Relaxed surfaces of Ca2MgC3O9 (P31c)

Miller indices refer to the conventional cell with roughly a = 4.8 Å, c = 16.6 Å. A slab's termination, or an adsorbate's site, needn't be the most stable one. Unless it was free, the lattice is the bulk crystal's, which may come from another functional.

A (10-10) slab (18 C, 12 Ca, 6 Mg and 54 O atoms), relaxed in r2SCAN:
90
Lattice="4.8425 0 0 0 16.6035 0 0 0 31.7948" pbc="T T F"
O 2.601 7.354 7.798
O 3.132 10.267 7.847
Ca 4.634 8.452 8.159
C 2.221 6.875 8.908
C 2.565 9.951 8.921
O 0.952 6.664 9.099
O 1.284 9.929 9.085
O 3.054 6.695 9.883
O 3.322 9.543 9.925
Mg 4.739 5.627 10.475
Ca 0.02 11.284 10.527
O 1.35 4.226 10.73
O 2.174 12.238 10.715
O 3.5 4.338 11.366
C 2.238 4.38 11.634
Ca 2.437 8.292 11.741
O 0.487 6.923 11.911
C 2.601 12.591 11.859
O 3.88 12.796 12.002
O 0.738 9.843 12.182
Ca 4.837 3.036 12.853
O 1.853 4.521 12.853
O 1.817 12.684 12.882
O 2.909 1.837 13.1
C 4.83 6.881 13.11
O 3.554 9.895 13.084
O 3.551 6.861 13.22
C 4.832 9.854 13.233
Mg 0.118 13.769 13.401
O 3.483 15.141 13.656
O 0.751 6.915 14.127
C 2.342 1.599 14.202
O 1.048 1.557 14.281
O 1.337 15.082 14.307
Mg 2.429 5.633 14.439
O 0.509 9.834 14.4
C 2.602 15.084 14.567
O 4.113 4.361 14.684
Ca 2.436 11.166 14.74
O 4.34 12.576 14.901
O 3.017 1.414 15.302
O 1.303 4.365 15.615
Ca 0.02 16.562 15.642
C 0.025 4.345 15.718
O 2.978 15.103 15.805
O 2.978 6.801 15.989
C 0.025 12.646 16.077
Ca 0.02 8.261 16.152
O 1.303 12.667 16.18
O 3.017 9.715 16.493
O 4.34 4.275 16.894
Ca 2.436 2.864 17.055
O 4.113 12.662 17.111
C 2.602 6.783 17.228
O 0.509 1.533 17.395
Mg 2.429 13.934 17.356
O 1.337 6.781 17.488
O 1.048 9.858 17.514
C 2.342 9.901 17.593
O 0.751 15.216 17.668
O 3.483 6.839 18.139
Mg 0.118 5.467 18.393
C 4.832 1.553 18.562
O 3.551 15.163 18.575
O 3.554 1.593 18.711
O 2.909 10.138 18.695
C 4.83 15.183 18.684
O 1.817 4.383 18.913
Ca 4.837 11.338 18.942
O 1.853 12.823 18.942
O 0.738 1.541 19.613
O 3.88 4.494 19.793
C 2.601 4.289 19.935
O 0.487 15.225 19.884
Ca 2.437 16.594 20.054
C 2.238 12.682 20.161
O 3.5 12.64 20.428
O 2.174 3.936 21.08
O 1.35 12.528 21.064
Ca 0.02 2.983 21.268
Mg 4.739 13.928 21.32
O 3.322 1.241 21.87
O 3.054 14.996 21.912
O 1.284 1.628 22.71
O 0.952 14.966 22.696
C 2.565 1.649 22.874
C 2.221 15.177 22.887
Ca 4.634 0.15 23.636
O 3.132 1.965 23.948
O 2.601 15.656 23.997

A (11-20) slab (30 C, 20 Ca, 10 Mg and 90 O atoms), relaxed in r2SCAN with the first 48 atoms held:
150
Lattice="8.3874 0 0 0 16.6035 0 0 0 27.1334" pbc="T T F"
O 8.171 6.853 11.722
O 0.216 15.154 11.722
O 2.528 1.546 11.826
O 5.859 9.848 11.826
O 0.304 1.546 11.889
O 8.083 9.848 11.889
O 5.96 6.853 11.985
O 2.428 15.154 11.985
O 5.555 1.546 12.352
O 2.644 6.853 12.36
O 2.832 9.848 12.352
O 5.743 15.154 12.36
O 4.356 4.408 12.49
O 4.031 12.71 12.49
O 1.023 4.408 12.858
O 7.365 12.71 12.858
O 7.202 4.408 13.14
O 1.186 12.71 13.14
C 5.592 1.551 13.636
Ca 2.796 3.013 13.636
C 0 4.425 13.636
Mg 5.592 5.632 13.636
C 2.796 6.829 13.636
Ca 0 8.299 13.636
C 2.796 9.853 13.636
Ca 5.592 11.315 13.636
C 0 12.727 13.636
Mg 2.796 13.934 13.636
C 5.592 15.131 13.636
Ca 0 16.601 13.636
O 3.977 6.853 14.143
O 4.41 15.154 14.143
O 6.722 1.546 14.247
O 1.666 9.848 14.247
O 4.498 1.546 14.31
O 3.889 9.848 14.31
O 1.766 6.853 14.406
O 6.621 15.154 14.406
O 1.361 1.546 14.774
O 6.838 6.853 14.781
O 7.026 9.848 14.774
O 1.55 15.154 14.781
O 0.163 4.408 14.911
O 8.225 12.71 14.911
O 5.216 4.408 15.279
O 3.171 12.71 15.279
O 3.008 4.408 15.561
O 5.379 12.71 15.561
O 6.33 0.806 7.727
O 2.058 9.108 7.727
O 0.674 3.739 7.969
O 7.713 12.041 7.969
O 7.057 4.657 8.238
O 3.484 5.258 8.205
O 1.331 12.959 8.238
O 4.903 13.56 8.205
O 4.423 1.662 8.602
O 3.965 9.964 8.602
C 5.625 1.244 8.671
Ca 2.691 3.115 8.733
C 8.18 4.255 8.701
C 2.763 9.545 8.671
Ca 5.697 11.417 8.733
C 0.207 12.557 8.701
Mg 5.559 5.616 8.998
C 3.121 6.228 8.954
Mg 2.829 13.917 8.998
C 5.267 14.53 8.954
Ca 0.434 8.256 9.173
Ca 7.953 16.557 9.173
O 1.908 6.426 9.351
O 4.076 6.985 9.383
O 6.48 14.728 9.351
O 4.311 15.287 9.383
O 6.177 1.21 9.896
O 1.342 1.493 9.922
O 6.861 6.916 9.935
O 2.211 9.511 9.896
O 7.045 9.795 9.922
O 1.526 15.217 9.935
O 0.009 4.351 10.017
O 8.378 12.653 10.017
O 5.131 4.288 10.42
O 3.256 12.59 10.42
O 2.936 4.255 10.801
O 5.451 12.556 10.801
Ca 4.276 0.116 11.143
Ca 4.111 8.417 11.143
C 1.399 1.537 11.205
Ca 6.962 2.994 11.223
C 4.138 4.336 11.239
Mg 1.31 5.502 11.168
C 6.981 6.852 11.213
C 6.989 9.838 11.205
Ca 1.425 11.296 11.223
C 4.249 12.638 11.239
Mg 7.078 13.804 11.168
C 1.406 15.154 11.213
C 4.201 4.507 16.044
Mg 1.464 5.697 16.05
C 7.094 6.937 16.018
C 4.186 12.809 16.044
Mg 6.924 13.998 16.05
C 1.293 15.238 16.018
C 1.369 1.574 16.067
Ca 6.943 2.926 16.071
C 7.019 9.875 16.067
Ca 1.445 11.228 16.071
Ca 4.192 0.083 16.178
Ca 4.196 8.385 16.178
O 8.31 6.951 16.419
O 0.078 15.253 16.419
O 0.288 1.499 16.75
O 2.499 1.681 16.679
O 8.1 9.801 16.75
O 5.888 9.982 16.679
O 6.131 7.072 16.85
O 2.256 15.373 16.85
O 5.35 1.755 17.299
O 4.334 4.657 17.31
O 2.606 7.041 17.322
O 3.037 10.056 17.299
O 4.053 12.959 17.31
O 5.781 15.343 17.322
O 7.09 4.295 17.891
O 0.899 4.694 17.885
O 1.298 12.597 17.891
O 7.488 12.996 17.885
Ca 2.767 3.274 18.251
C 8.095 4.999 18.288
Mg 5.752 5.773 18.291
Ca 5.62 11.576 18.251
C 0.292 13.301 18.288
Mg 2.636 14.075 18.291
Ca 0.635 8.017 18.398
Ca 7.752 16.318 18.398
C 5.488 1.886 18.619
C 3.06 6.897 18.589
C 2.899 10.187 18.619
C 5.328 15.198 18.589
O 4.322 6.979 18.777
O 4.065 15.28 18.777
O 7.804 6.018 19.008
O 0.583 14.32 19.008
O 6.55 1.463 19.156
O 1.838 9.765 19.156
O 4.539 2.44 19.268
O 3.849 10.742 19.268
O 2.224 6.757 19.501
O 6.163 15.059 19.501
